Relaxed crystal structures

Eu2H3Cl (P-3m1), relaxed in r2SCAN:
{"group": "P-3m1", "cell": {"a": 4.02, "c": 6.754}, "sites": [["Eu", "2d", "1/3", "2/3", 0.2007], ["H", "1a", 0, 0, 0], ["H", "2d", "1/3", "2/3", 0.8456], ["Cl", "1b", 0, 0, 0.5]]}

Eu2H2(BH4)Cl (Cm), relaxed in r2SCAN:
{"group": "Cm", "cell": {"a": 5.726, "b": 5.676, "c": 7.476, "beta": 90.86}, "sites": [["Eu", "2a", 0, 0, 0], ["Eu", "2a", 0.4861, 0, 0.6299], ["B", "2a", 0.5349, 0, 0.1736], ["H", "2a", 0.3982, 0, 0.295], ["H", "2a", 0.4316, 0, 0.0283], ["H", "4b", 0.1614, 0.3274, 0.1835], ["H", "4b", 0.2391, 0.2526, 0.8194], ["Cl", "2a", 0.9819, 0, 0.4971]]}

Eu4H3Cl5 (P-42m), relaxed in r2SCAN:
{"group": "P-42m", "cell": {"a": 5.916, "c": 7.117}, "sites": [["Eu", "4n", 0.2711, 0.2711, 0.2161], ["Cl", "4n", 0.2529, 0.2529, 0.6397], ["Cl", "1a", 0, 0, 0], ["H", "1d", 0.5, 0.5, 0], ["H", "2e", 0.5, 0, 0]]}

Eu2AlH6Cl (P-3m1), relaxed in r2SCAN:
{"group": "P-3m1", "cell": {"a": 4.747, "c": 7.336}, "sites": [["Eu", "2d", "1/3", "2/3", 0.7944], ["Al", "1a", 0, 0, 0], ["H", "6i", 0.1729, -0.1729, 0.1276], ["Cl", "1b", 0, 0, 0.5]]}

Eu2BeH6 (C2), relaxed in r2SCAN:
{"group": "C2", "cell": {"a": 13.431, "b": 4.084, "c": 4.132, "beta": 96.88}, "sites": [["Eu", "4c", 0.1471, 0.2875, 0.7204], ["Be", "2a", 0, -0.0664, 0], ["H", "4c", 0.0392, 0.1754, 0.2373], ["H", "4c", 0.0805, 0.7751, 0.8805], ["H", "4c", 0.2446, 0.2941, 0.2597]]}
